Relaxed point defects in CdBeSe2 (Pna21)

Each is one defect in a periodic cell, named by the atoms that it adds and removes. Nearby atoms may have rearranged, and its site needn't be the most stable one. Unless it was free, the lattice is the bulk crystal's, which may come from another functional.

Fe in place of one Be atom (Be15Cd16FeSe32, atomic moments summing to 3.7 μB), loosely relaxed in r2SCAN:
64
Lattice="-6.7872 -8.0318 6.525 6.7872 -8.0318 6.525 -6.7872 8.0318 6.525" pbc="T T T"
Cd -0.607 -0.991 3.264
Se -2.68 2.794 3.91
Se 0.355 -3.232 4.299
Se -3.03 -0.786 4.301
Cd -6.186 -7.089 6.516
Cd 0.621 -7.051 6.522
Cd -2.71 -5.053 6.517
Cd 3.983 -5.013 6.515
Fe -6.277 -2.968 6.546
Be 0.504 -3.005 6.538
Be -2.836 -0.995 6.541
Cd -6.168 1.025 6.525
Cd -2.827 3.032 6.535
Be -6.3 5.028 6.535
Se -3.937 -2.819 7.207
Se -0.699 -1.211 7.161
Se 3.034 -7.255 7.563
Se -3.756 -7.245 7.55
Se -7.196 -4.934 7.633
Se -0.31 -4.808 7.567
Se -3.749 0.773 7.558
Se -7.146 3.245 7.562
Cd -0.63 -8.98 9.742
Cd -4.01 -11.055 9.791
Cd 2.822 -11.051 9.751
Be -3.882 -7.023 9.791
Be 2.901 -7.024 9.804
Be -7.306 -5.075 9.846
Be -0.481 -5.031 9.802
Cd -3.979 -3.033 9.844
Cd -7.413 -0.973 9.834
Cd -0.601 -0.98 9.796
Be -3.884 1.015 9.795
Be -7.274 3.005 9.8
Se -6.037 -6.83 10.426
Se 0.744 -6.813 10.417
Se -2.64 -5.253 10.415
Se -6.042 1.225 10.415
Se -9.433 2.791 10.406
Se -2.659 2.8 10.404
Se 0.354 -11.249 10.645
Se -3.043 -8.814 10.815
Se -6.436 -3.237 10.795
Se 0.354 -3.23 10.82
Se -9.852 -0.78 10.818
Se -3.029 -0.77 10.823
Cd -6.195 -7.027 13.041
Cd -2.777 -4.999 13.046
Be -6.307 -3.003 13.036
Be -2.976 -8.988 13.062
Be -9.702 -1.008 13.054
Be -2.907 -1.011 13.059
Se -4.142 -2.793 13.648
Se -7.538 -1.217 13.644
Se -4.129 -10.821 13.671
Se -0.853 -9.099 13.719
Se -10.934 -2.783 13.681
Se -0.755 -1.244 13.683
Se -7.176 -4.798 14.038
Se -3.8 -7.199 14.085
Cd -4.011 -11.061 16.306
Be -3.898 -7.01 16.324
Be -7.298 -5.039 16.261
Se -6.055 -6.794 16.935

Fe in place of one Be atom (Be15Cd16FeSe32, charge +2, atomic moments summing to 3.7 μB), loosely relaxed in r2SCAN:
64
Lattice="-6.7872 -8.0318 6.525 6.7872 -8.0318 6.525 -6.7872 8.0318 6.525" pbc="T T T"
Cd -0.602 -0.992 3.268
Se -2.663 2.801 3.9
Se 0.354 -3.228 4.296
Se -3.036 -0.779 4.293
Cd -6.166 -7.142 6.481
Cd 0.613 -7.045 6.524
Cd -2.728 -5.067 6.512
Cd 3.933 -5.013 6.491
Fe -6.291 -3.001 6.545
Be 0.476 -3.014 6.523
Be -2.858 -0.945 6.51
Cd -6.137 1.071 6.515
Cd -2.798 3.049 6.525
Be -6.312 5.021 6.527
Se -3.994 -2.796 7.213
Se -0.722 -1.218 7.162
Se -3.762 -7.242 7.558
Se 3.038 -7.245 7.558
Se -7.194 -4.93 7.604
Se -0.338 -4.805 7.561
Se -3.735 0.8 7.553
Se -7.162 3.245 7.565
Cd 2.853 -11.045 9.749
Cd -0.638 -8.941 9.742
Cd -4.017 -11.064 9.773
Be -3.876 -7.023 9.796
Be 2.92 -7.014 9.792
Be -0.476 -5.017 9.797
Cd -0.609 -0.992 9.794
Be -3.872 1.017 9.79
Be -7.267 3.016 9.801
Be -7.282 -5.064 9.873
Cd -3.972 -3.04 9.893
Cd -7.394 -0.957 9.879
Se -6.035 -6.832 10.431
Se 0.754 -6.803 10.415
Se -2.638 -5.254 10.415
Se -6.032 1.238 10.418
Se -9.441 2.8 10.414
Se -2.649 2.805 10.401
Se 0.35 -11.246 10.69
Se -3.047 -8.83 10.81
Se -6.436 -3.233 10.81
Se 0.351 -3.227 10.82
Se -9.843 -0.782 10.819
Se -3.034 -0.768 10.819
Be -3.009 -9.023 13.028
Cd -2.793 -4.998 13.044
Cd -6.187 -7.048 13.05
Be -6.315 -3.004 13.051
Be -9.714 -1.01 13.053
Be -2.923 -1.008 13.051
Se -4.141 -10.829 13.682
Se -0.804 -9.125 13.728
Se -10.937 -2.789 13.674
Se -4.151 -2.794 13.661
Se -7.541 -1.214 13.658
Se -0.766 -1.24 13.69
Se -3.762 -7.227 14.08
Se -7.147 -4.809 14.055
Cd -4.01 -11.057 16.32
Be -3.874 -7.018 16.32
Be -7.292 -5.073 16.261
Se -6.044 -6.813 16.921

Fe in place of one Be atom (Be15Cd16FeSe32, charge +4, atomic moments summing to 3.7 μB), loosely relaxed in r2SCAN:
64
Lattice="-6.7872 -8.0318 6.525 6.7872 -8.0318 6.525 -6.7872 8.0318 6.525" pbc="T T T"
Cd -0.592 -0.984 3.272
Se -2.665 2.8 3.912
Se 0.349 -3.226 4.295
Se -3.029 -0.784 4.287
Cd -6.168 -7.132 6.489
Cd 0.615 -7.051 6.531
Cd -2.727 -5.065 6.518
Cd 3.924 -5.007 6.491
Fe -6.291 -2.995 6.538
Be 0.469 -3.015 6.517
Be -2.842 -0.933 6.489
Cd -6.141 1.058 6.518
Cd -2.805 3.049 6.534
Be -6.316 5.017 6.51
Se -4.013 -2.793 7.218
Se -0.726 -1.217 7.166
Se -3.766 -7.243 7.558
Se 3.044 -7.245 7.558
Se -7.199 -4.909 7.601
Se -0.335 -4.81 7.563
Se -3.739 0.792 7.552
Se -7.161 3.24 7.563
Cd -0.645 -8.941 9.742
Cd -4.014 -11.066 9.779
Cd 2.857 -11.054 9.752
Be -3.872 -7.024 9.785
Be 2.93 -7.022 9.783
Be -0.459 -5.018 9.788
Cd -0.597 -0.984 9.791
Be -3.864 1.006 9.779
Be -7.253 3.015 9.791
Be -7.283 -5.046 9.872
Cd -3.965 -3.045 9.893
Cd -7.397 -0.956 9.892
Se -6.038 -6.821 10.429
Se 0.758 -6.811 10.425
Se -2.632 -5.254 10.422
Se -6.028 1.23 10.425
Se -9.432 2.796 10.424
Se -2.651 2.802 10.403
Se 0.353 -11.242 10.693
Se -3.056 -8.828 10.81
Se -6.434 -3.228 10.815
Se 0.35 -3.222 10.819
Se -9.855 -0.786 10.821
Se -3.027 -0.773 10.819
Be -3.017 -9.025 13.02
Cd -6.184 -7.052 13.049
Cd -2.796 -4.995 13.045
Be -6.323 -3.006 13.044
Be -9.723 -1.004 13.043
Be -2.925 -1.002 13.041
Se -4.152 -10.828 13.686
Se -0.814 -9.14 13.738
Se -10.944 -2.793 13.684
Se -4.151 -2.794 13.666
Se -7.547 -1.217 13.661
Se -0.765 -1.238 13.698
Se -3.757 -7.225 14.082
Se -7.149 -4.813 14.052
Be -7.296 -5.072 16.247
Cd -4.004 -11.063 16.317
Be -3.867 -7.024 16.31
Se -6.046 -6.803 16.935

Fe in place of one Be atom (Be15Cd16FeSe32, charge -2, atomic moments summing to 2.1 μB), loosely relaxed in r2SCAN:
64
Lattice="-6.7872 -8.0318 6.525 6.7872 -8.0318 6.525 -6.7872 8.0318 6.525" pbc="T T T"
Cd -0.63 -1.021 3.26
Se -2.669 2.787 3.884
Se -3.053 -0.784 4.248
Se 0.347 -3.252 4.301
Cd -6.214 -7.18 6.52
Fe -6.531 -3.066 6.513
Be -2.934 -0.997 6.503
Cd -6.264 0.933 6.504
Cd -2.854 3.012 6.503
Be -6.308 4.986 6.546
Cd 0.767 -7.008 6.563
Cd -2.869 -4.984 6.583
Be 0.432 -3.017 6.555
Se -4.131 -2.735 7.102
Se -0.801 -1.252 7.178
Se 3.204 -7.078 7.475
Se -3.812 0.781 7.518
Se -3.73 -7.298 7.564
Se -0.395 -4.828 7.554
Se -7.153 3.209 7.571
Se -6.705 -5.053 7.85
Be 2.92 -7.027 9.687
Cd -4.065 -3.068 9.702
Cd -3.987 -11.101 9.819
Cd 2.747 -11.084 9.768
Cd -0.623 -9.043 9.75
Be -3.901 -7.068 9.801
Be -0.507 -5.063 9.789
Cd -7.44 -0.993 9.791
Cd -0.636 -1.017 9.812
Be -3.916 0.975 9.772
Be -7.293 2.976 9.82
Be -7.256 -5.141 9.911
Se 0.748 -6.833 10.373
Se -2.675 -5.26 10.407
Se -6.06 1.199 10.429
Se -2.681 2.731 10.359
Se -6.037 -6.921 10.536
Se -9.45 2.781 10.45
Se 0.309 -11.307 10.638
Se -3.046 -8.831 10.84
Se 0.347 -3.266 10.827
Se -6.457 -3.246 10.841
Se -9.875 -0.796 10.832
Se -3.074 -0.824 10.798
Cd -2.11 -12.268 12.848
Cd -2.79 -4.948 13.037
Be -6.306 -2.99 13.047
Be -3.048 -8.942 13.117
Cd -6.243 -7.1 13.127
Be -9.668 -1.021 13.064
Be -2.95 -0.944 13.065
Se -7.497 -1.181 13.628
Se -4.25 -10.74 13.704
Se -0.939 -9.151 13.723
Se -10.933 -2.794 13.693
Se -4.15 -2.757 13.655
Se -0.783 -1.307 13.679
Se -7.2 -4.81 13.998
Se -3.826 -7.128 14.115
Be -7.355 -5.043 16.204
Cd -4.014 -11.076 16.289
Be -3.924 -7.007 16.357
Se -6.095 -6.82 16.934

Fe in place of one Be atom (Be15Cd16FeSe32, charge -4), loosely relaxed in r2SCAN:
64
Lattice="-6.7872 -8.0318 6.525 6.7872 -8.0318 6.525 -6.7872 8.0318 6.525" pbc="T T T"
Cd -0.605 -0.943 3.241
Se -2.621 2.87 3.847
Se 0.333 -3.229 4.226
Se -3.022 -0.706 4.254
Cd -5.909 0.04 6.239
Cd -2.944 -4.839 6.498
Be 0.392 -3.058 6.475
Be -2.909 -1 6.539
Cd -2.838 3.055 6.483
Cd -6.238 -6.924 6.555
Be -6.305 4.962 6.565
Cd 0.598 -7.102 6.675
Se -4.3 -2.64 7.041
Se -0.761 -1.24 7.093
Se 3.14 -7.154 7.472
Se -0.456 -4.809 7.502
Se -7.024 -4.62 7.517
Se -6.966 3.062 7.487
Se -3.759 -7.213 7.555
Se -3.691 0.836 7.579
Cd -3.943 -3.008 9.619
Cd 2.93 -11.046 9.694
Be 2.912 -6.935 9.705
Be -7.263 -4.887 9.721
Cd -0.612 -1.06 9.732
Be -7.209 2.954 9.704
Cd -3.972 -11.024 9.82
Be -3.887 -6.973 9.779
Be -0.466 -4.995 9.751
Be -3.828 1.043 9.816
Cd -7.398 -0.882 9.946
Se -6.077 -6.721 10.329
Se 0.806 -6.687 10.27
Se -2.621 -5.232 10.436
Se -9.345 2.745 10.373
Se -2.6 2.834 10.391
Se -5.948 1.266 10.523
Cd -0.513 -9.23 10.58
Se 0.679 -11.65 10.744
Se -6.367 -3.164 10.843
Se 0.378 -3.224 10.82
Se -3.003 -0.755 10.806
Se -3.19 -8.753 10.887
Se -9.875 -0.759 10.918
Fe 0.271 -10.569 12.776
Cd -6.264 -7.031 12.95
Cd -2.616 -12.83 13.021
Be -2.859 -0.978 13.031
Be -3.15 -8.967 13.139
Cd -2.613 -5.044 13.082
Be -6.295 -2.956 13.087
Be -9.643 -0.983 13.147
Se -4.061 -2.791 13.593
Se -4.304 -10.833 13.657
Se -10.92 -2.768 13.704
Se -0.71 -1.234 13.659
Se -7.519 -1.247 13.898
Se -1.222 -9.309 14.029
Se -7.174 -4.8 14.018
Se -3.91 -7.132 14.108
Be -7.228 -5.115 16.24
Cd -3.978 -10.991 16.275
Be -3.903 -7.005 16.353
Se -6.083 -6.934 16.925

Fe in place of one Be atom (Be15Cd16FeSe32, charge -3, atomic moments summing to 2.8 μB), loosely relaxed in r2SCAN:
64
Lattice="-6.7872 -8.0318 6.525 6.7872 -8.0318 6.525 -6.7872 8.0318 6.525" pbc="T T T"
Cd -0.608 -1.019 3.222
Se -2.645 2.796 3.842
Se -3.036 -0.779 4.203
Se 0.331 -3.248 4.306
Be -2.921 -0.962 6.446
Cd 0.758 -7 6.537
Fe -6.494 -3.075 6.541
Cd -6.335 0.937 6.485
Cd -2.854 3.009 6.493
Be -6.306 5.014 6.54
Cd -6.291 -7.037 6.554
Cd -2.872 -5.007 6.604
Be 0.403 -2.97 6.566
Se -4.073 -2.706 7.013
Se -0.833 -1.204 7.175
Se 3.188 -7.09 7.447
Se -3.869 0.766 7.444
Se -3.746 -7.324 7.567
Se -0.386 -4.815 7.552
Se -7.164 3.245 7.57
Se -6.301 -4.948 8.039
Cd -4.139 -3.18 9.61
Be 2.936 -7.024 9.661
Be -3.919 0.949 9.694
Cd 2.728 -11.087 9.779
Cd -0.622 -9.044 9.774
Be -3.894 -7.084 9.806
Be -0.5 -5.068 9.786
Cd -7.467 -0.987 9.793
Cd -0.665 -1.021 9.822
Be -7.3 2.981 9.815
Cd -3.97 -11.144 9.857
Be -7.205 -5.13 9.956
Se -2.713 2.68 10.283
Se 0.758 -6.833 10.354
Se -2.659 -5.282 10.415
Se -6.062 1.195 10.399
Se -9.452 2.783 10.46
Se -6.022 -6.947 10.582
Se 0.289 -11.325 10.658
Se -3.132 -0.876 10.746
Se -3.045 -8.854 10.845
Se 0.347 -3.27 10.827
Se -6.481 -3.207 10.901
Se -9.894 -0.8 10.854
Cd -2.065 -12.432 12.967
Cd -2.804 -4.934 13.037
Be -2.967 -0.945 13.019
Be -3.068 -8.964 13.126
Be -6.307 -2.963 13.084
Be -9.678 -1.031 13.081
Cd -6.209 -7.101 13.179
Se -0.781 -1.258 13.635
Se -4.309 -10.709 13.701
Se -0.959 -9.179 13.723
Se -10.938 -2.804 13.705
Se -4.148 -2.75 13.658
Se -7.508 -1.161 13.652
Se -7.194 -4.803 14.006
Se -3.79 -7.122 14.141
Be -7.385 -5.054 16.207
Cd -4.014 -11.069 16.255
Be -3.925 -7.006 16.377
Se -6.107 -6.823 16.95

Fe in place of one Be atom (Be15Cd16FeSe32, charge -1, atomic moments summing to 2.8 μB), loosely relaxed in r2SCAN:
64
Lattice="-6.7872 -8.0318 6.525 6.7872 -8.0318 6.525 -6.7872 8.0318 6.525" pbc="T T T"
Cd -0.614 -0.988 3.26
Se -2.683 2.787 3.915
Se 0.357 -3.225 4.302
Se -3.026 -0.794 4.299
Cd -6.197 -7.057 6.541
Cd 0.621 -7.049 6.522
Cd -2.746 -4.996 6.534
Cd 4.021 -5.005 6.526
Be 0.51 -3.003 6.545
Cd -6.208 0.977 6.532
Cd -2.838 3.023 6.537
Be -6.3 5.029 6.541
Fe -6.29 -2.981 6.555
Be -2.833 -1.005 6.552
Se -3.965 -2.778 7.186
Se -0.685 -1.205 7.164
Se 3.031 -7.259 7.561
Se -3.743 -7.241 7.552
Se -7.201 -4.924 7.637
Se -0.313 -4.809 7.566
Se -3.759 0.776 7.555
Se -7.133 3.244 7.563
Cd -3.999 -11.051 9.806
Cd 2.783 -11.069 9.757
Cd -0.605 -9.027 9.753
Be -3.874 -7.025 9.79
Be 2.901 -7.035 9.804
Be -7.307 -5.081 9.829
Be -0.478 -5.036 9.801
Cd -3.98 -3.026 9.785
Cd -7.425 -0.972 9.797
Cd -0.597 -0.975 9.8
Be -3.88 1.018 9.794
Be -7.269 3.005 9.802
Se -6.035 -6.835 10.426
Se 0.744 -6.816 10.412
Se -2.638 -5.25 10.42
Se -6.035 1.228 10.419
Se -9.424 2.79 10.413
Se -2.655 2.799 10.398
Se 0.354 -11.27 10.661
Se -3.035 -8.808 10.818
Se -6.434 -3.24 10.789
Se 0.358 -3.231 10.823
Se -9.863 -0.785 10.822
Se -3.026 -0.771 10.823
Cd -6.192 -7.026 13.04
Cd -2.767 -5.001 13.049
Be -6.307 -3.003 13.021
Be -2.953 -8.972 13.078
Be -9.705 -1.003 13.055
Be -2.908 -1.014 13.059
Se -4.138 -2.801 13.637
Se -7.539 -1.214 13.634
Se -4.128 -10.809 13.666
Se -0.857 -9.131 13.725
Se -10.933 -2.781 13.69
Se -0.753 -1.244 13.676
Se -7.182 -4.8 14.021
Se -3.807 -7.19 14.094
Be -7.286 -5.019 16.249
Cd -4.005 -11.064 16.297
Be -3.9 -7.005 16.334
Se -6.057 -6.793 16.939

Fe in place of one Be atom (Be15Cd16FeSe32, charge +1, atomic moments summing to 4.4 μB), relaxed in r2SCAN:
64
Lattice="-6.7872 -8.0318 6.525 6.7872 -8.0318 6.525 -6.7872 8.0318 6.525" pbc="T T T"
Cd -0.605 -0.995 3.267
Se -2.669 2.794 3.899
Se 0.356 -3.231 4.299
Se -3.035 -0.783 4.296
Cd -6.16 -7.135 6.488
Cd 0.619 -7.046 6.523
Cd -2.71 -5.069 6.515
Cd 3.924 -5.014 6.495
Fe -6.288 -2.999 6.536
Be 0.497 -3.007 6.532
Be -2.84 -0.963 6.524
Cd -6.136 1.065 6.518
Cd -2.812 3.044 6.529
Be -6.301 5.027 6.534
Se -3.988 -2.799 7.2
Se -0.715 -1.221 7.158
Se 3.037 -7.252 7.563
Se -3.759 -7.245 7.557
Se -7.204 -4.922 7.602
Se -0.326 -4.802 7.566
Se -3.74 0.786 7.558
Se -7.156 3.246 7.565
Cd 2.861 -11.048 9.74
Cd -0.649 -8.943 9.737
Cd -4.019 -11.059 9.778
Be -3.887 -7.02 9.797
Be 2.903 -7.019 9.8
Be -0.483 -5.022 9.802
Cd -0.607 -0.992 9.791
Be -3.883 1.015 9.795
Be -7.275 3.011 9.803
Be -7.298 -5.062 9.868
Cd -3.973 -3.038 9.88
Cd -7.404 -0.96 9.878
Se -6.043 -6.825 10.42
Se 0.746 -6.807 10.417
Se -2.641 -5.255 10.411
Se -6.038 1.235 10.412
Se -9.44 2.793 10.413
Se -2.655 2.802 10.4
Se 0.357 -11.249 10.682
Se -3.046 -8.821 10.814
Se -6.432 -3.234 10.807
Se 0.353 -3.228 10.822
Se -9.85 -0.777 10.818
Se -3.03 -0.77 10.819
Be -2.977 -9.01 13.047
Cd -6.189 -7.041 13.046
Cd -2.783 -4.999 13.042
Be -6.307 -3.003 13.052
Be -9.704 -1.01 13.054
Be -2.907 -1.007 13.054
Se -4.145 -2.79 13.65
Se -4.132 -10.818 13.681
Se -0.807 -9.13 13.724
Se -10.934 -2.785 13.675
Se -7.538 -1.217 13.65
Se -0.758 -1.241 13.686
Se -3.772 -7.221 14.081
Se -7.165 -4.803 14.051
Cd -4.014 -11.059 16.319
Be -3.894 -7.012 16.32
Be -7.304 -5.071 16.263
Se -6.052 -6.804 16.93

Fe in place of one Be atom (Be15Cd16FeSe32, charge +3, atomic moments summing to 3 μB), loosely relaxed in r2SCAN:
64
Lattice="-6.7872 -8.0318 6.525 6.7872 -8.0318 6.525 -6.7872 8.0318 6.525" pbc="T T T"
Cd -0.599 -0.991 3.27
Se -2.664 2.797 3.907
Se 0.355 -3.231 4.293
Se -3.031 -0.777 4.289
Cd -6.167 -7.137 6.485
Cd 0.619 -7.046 6.524
Cd -2.722 -5.069 6.514
Cd 3.926 -5.01 6.49
Fe -6.287 -2.999 6.544
Be 0.481 -3.012 6.515
Be -2.835 -0.932 6.491
Cd -6.138 1.066 6.519
Cd -2.795 3.048 6.531
Be -6.294 5.022 6.512
Se -4.005 -2.794 7.214
Se -0.722 -1.22 7.163
Se -3.768 -7.244 7.557
Se 3.042 -7.245 7.557
Se -7.197 -4.914 7.601
Se -0.336 -4.804 7.561
Se -3.74 0.792 7.552
Se -7.165 3.246 7.561
Cd -0.64 -8.94 9.746
Cd -4.017 -11.068 9.774
Cd 2.853 -11.048 9.752
Be -3.888 -7.022 9.79
Be 2.911 -7.016 9.787
Be -0.485 -5.019 9.793
Cd -0.61 -0.988 9.794
Be -3.884 1.009 9.785
Be -7.276 3.014 9.794
Be -7.293 -5.056 9.88
Cd -3.971 -3.043 9.893
Cd -7.396 -0.958 9.893
Se -6.041 -6.826 10.43
Se 0.754 -6.801 10.422
Se -2.639 -5.259 10.416
Se -6.035 1.241 10.418
Se -9.442 2.796 10.418
Se -2.649 2.798 10.403
Se 0.353 -11.245 10.701
Se -3.049 -8.828 10.808
Se -6.433 -3.235 10.819
Se 0.352 -3.227 10.816
Se -9.847 -0.78 10.819
Se -3.031 -0.766 10.819
Be -3.008 -9.026 13.018
Cd -2.794 -4.993 13.042
Be -9.704 -1.008 13.046
Be -2.911 -1.004 13.045
Cd -6.178 -7.05 13.052
Be -6.307 -2.997 13.053
Se -4.144 -10.826 13.686
Se -0.804 -9.141 13.736
Se -10.934 -2.789 13.676
Se -4.148 -2.789 13.666
Se -7.54 -1.214 13.662
Se -0.762 -1.243 13.693
Se -3.752 -7.229 14.08
Se -7.145 -4.811 14.055
Cd -4.01 -11.06 16.323
Be -3.885 -7.019 16.317
Be -7.305 -5.083 16.252
Se -6.048 -6.807 16.93

Fe in place of one Be atom (Be15Cd16FeSe32, charge +1, atomic moments summing to 4.5 μB), relaxed in HSE06:
64
Lattice="-6.7872 -8.0318 6.525 6.7872 -8.0318 6.525 -6.7872 8.0318 6.525" pbc="T T T"
Cd -0.609 -0.991 3.267
Se -2.665 2.799 3.895
Se 0.348 -3.233 4.301
Se -3.038 -0.78 4.301
Cd -6.157 -7.129 6.488
Cd 0.626 -7.047 6.524
Cd -2.706 -5.073 6.512
Cd 3.931 -5.012 6.494
Fe -6.29 -2.995 6.537
Be 0.491 -3.001 6.532
Be -2.845 -0.97 6.525
Cd -6.132 1.064 6.518
Cd -2.805 3.044 6.53
Be -6.309 5.031 6.536
Se -3.989 -2.806 7.197
Se -0.72 -1.214 7.15
Se 3.043 -7.255 7.566
Se -3.755 -7.25 7.562
Se -7.201 -4.92 7.606
Se -0.317 -4.8 7.568
Se -3.734 0.78 7.56
Se -7.149 3.248 7.569
Cd 2.855 -11.049 9.744
Cd -0.655 -8.941 9.74
Cd -4.024 -11.059 9.778
Be -3.884 -7.014 9.801
Be 2.911 -7.016 9.801
Be -0.477 -5.026 9.803
Cd -0.612 -0.991 9.79
Be -3.876 1.017 9.796
Be -7.269 3.005 9.804
Be -7.295 -5.063 9.868
Cd -3.979 -3.039 9.88
Cd -7.409 -0.96 9.878
Se -6.039 -6.823 10.413
Se 0.755 -6.808 10.411
Se -2.634 -5.25 10.408
Se -6.03 1.231 10.409
Se -9.433 2.795 10.406
Se -2.649 2.805 10.393
Se 0.35 -11.248 10.68
Se -3.056 -8.817 10.819
Se -6.44 -3.237 10.813
Se 0.346 -3.231 10.826
Se -9.858 -0.776 10.822
Se -3.034 -0.767 10.824
Be -2.982 -9.015 13.049
Cd -6.181 -7.04 13.045
Cd -2.776 -5.003 13.044
Be -6.311 -3 13.057
Be -9.712 -1.015 13.056
Be -2.912 -1.012 13.057
Se -4.147 -2.796 13.645
Se -7.546 -1.213 13.643
Se -4.141 -10.82 13.675
Se -0.815 -9.127 13.719
Se -10.943 -2.789 13.67
Se -0.763 -1.235 13.68
Se -3.768 -7.226 14.084
Se -7.158 -4.804 14.055
Cd -4.019 -11.059 16.318
Be -3.889 -7.009 16.319
Be -7.3 -5.07 16.266
Se -6.047 -6.804 16.922

Fe in place of one Be atom (Be15Cd16FeSe32, atomic moments summing to 3.7 μB), relaxed in HSE06:
64
Lattice="-6.7872 -8.0318 6.525 6.7872 -8.0318 6.525 -6.7872 8.0318 6.525" pbc="T T T"
Cd -0.613 -0.99 3.265
Se -2.677 2.793 3.909
Se 0.347 -3.235 4.303
Se -3.035 -0.786 4.308
Cd -6.178 -7.086 6.515
Cd 0.631 -7.053 6.522
Cd -2.701 -5.054 6.517
Cd 3.984 -5.012 6.516
Fe -6.275 -2.97 6.546
Be 0.503 -3.001 6.54
Be -2.831 -1 6.547
Cd -6.164 1.027 6.525
Cd -2.828 3.029 6.536
Be -6.308 5.034 6.538
Se -3.92 -2.819 7.205
Se -0.695 -1.205 7.156
Se 3.039 -7.263 7.569
Se -3.749 -7.248 7.555
Se -7.208 -4.944 7.64
Se -0.297 -4.806 7.571
Se -3.744 0.766 7.562
Se -7.138 3.249 7.568
Cd -0.641 -8.978 9.74
Cd -4.017 -11.055 9.793
Cd 2.817 -11.054 9.751
Be -3.879 -7.019 9.795
Be 2.907 -7.025 9.807
Be -7.306 -5.08 9.845
Be -0.474 -5.035 9.804
Cd -3.981 -3.036 9.842
Cd -7.423 -0.969 9.835
Cd -0.607 -0.98 9.796
Be -3.876 1.02 9.797
Be -7.269 2.999 9.803
Se -6.035 -6.83 10.417
Se 0.751 -6.818 10.413
Se -2.631 -5.252 10.413
Se -6.031 1.224 10.411
Se -9.428 2.794 10.404
Se -2.65 2.805 10.397
Se 0.347 -11.25 10.632
Se -3.053 -8.81 10.819
Se -6.441 -3.241 10.797
Se 0.347 -3.232 10.825
Se -9.865 -0.777 10.822
Se -3.034 -0.768 10.827
Cd -6.192 -7.026 13.038
Cd -2.77 -5.002 13.049
Be -6.314 -3 13.037
Be -2.977 -8.983 13.066
Be -9.713 -1.012 13.055
Be -2.911 -1.016 13.06
Se -4.145 -2.799 13.638
Se -7.549 -1.212 13.63
Se -4.132 -10.817 13.665
Se -0.863 -9.085 13.723
Se -10.944 -2.788 13.678
Se -0.758 -1.236 13.676
Se -7.177 -4.799 14.034
Se -3.799 -7.201 14.09
Cd -4.016 -11.062 16.304
Be -3.899 -7.004 16.325
Be -7.292 -5.038 16.254
Se -6.053 -6.793 16.933

Fe in place of one Be atom (Be15Cd16FeSe32, charge -1, atomic moments summing to 2.8 μB), relaxed in HSE06:
64
Lattice="-6.7872 -8.0318 6.525 6.7872 -8.0318 6.525 -6.7872 8.0318 6.525" pbc="T T T"
Cd -0.618 -0.988 3.259
Se -2.681 2.788 3.912
Se 0.35 -3.233 4.306
Se -3.034 -0.793 4.306
Cd -6.19 -7.057 6.539
Cd 0.626 -7.051 6.523
Cd -2.732 -4.996 6.535
Cd 4.026 -5.005 6.526
Be 0.511 -2.997 6.547
Cd -6.199 0.977 6.534
Cd -2.842 3.025 6.537
Be -6.307 5.032 6.542
Fe -6.287 -2.978 6.554
Be -2.829 -1.015 6.559
Se -3.945 -2.785 7.189
Se -0.683 -1.199 7.159
Se 3.034 -7.265 7.566
Se -3.737 -7.239 7.552
Se -7.203 -4.94 7.644
Se -0.297 -4.805 7.571
Se -3.753 0.767 7.561
Se -7.125 3.245 7.567
Cd -4.005 -11.052 9.809
Cd 2.778 -11.067 9.759
Cd -0.616 -9.027 9.753
Be -3.869 -7.021 9.791
Be 2.904 -7.034 9.807
Be -7.308 -5.089 9.825
Be -0.472 -5.044 9.803
Cd -3.985 -3.027 9.786
Cd -7.433 -0.973 9.796
Cd -0.603 -0.975 9.802
Be -3.875 1.024 9.797
Be -7.267 2.997 9.804
Se -6.029 -6.835 10.418
Se 0.747 -6.826 10.412
Se -2.631 -5.247 10.416
Se -6.03 1.222 10.414
Se -9.421 2.795 10.412
Se -2.647 2.804 10.396
Se 0.346 -11.272 10.645
Se -3.041 -8.803 10.821
Se -6.439 -3.243 10.786
Se 0.351 -3.236 10.826
Se -9.869 -0.778 10.825
Se -3.034 -0.767 10.827
Cd -6.187 -7.024 13.036
Be -6.314 -3.001 13.018
Be -2.955 -8.967 13.082
Cd -2.761 -4.999 13.053
Be -9.711 -1.005 13.056
Be -2.913 -1.017 13.059
Se -4.144 -2.802 13.631
Se -7.548 -1.212 13.626
Se -4.128 -10.812 13.662
Se -0.871 -9.11 13.725
Se -10.942 -2.781 13.687
Se -0.758 -1.24 13.67
Se -7.185 -4.798 14.016
Se -3.803 -7.189 14.099
Be -7.281 -5.017 16.241
Cd -4.01 -11.064 16.297
Be -3.901 -6.999 16.335
Se -6.055 -6.791 16.939
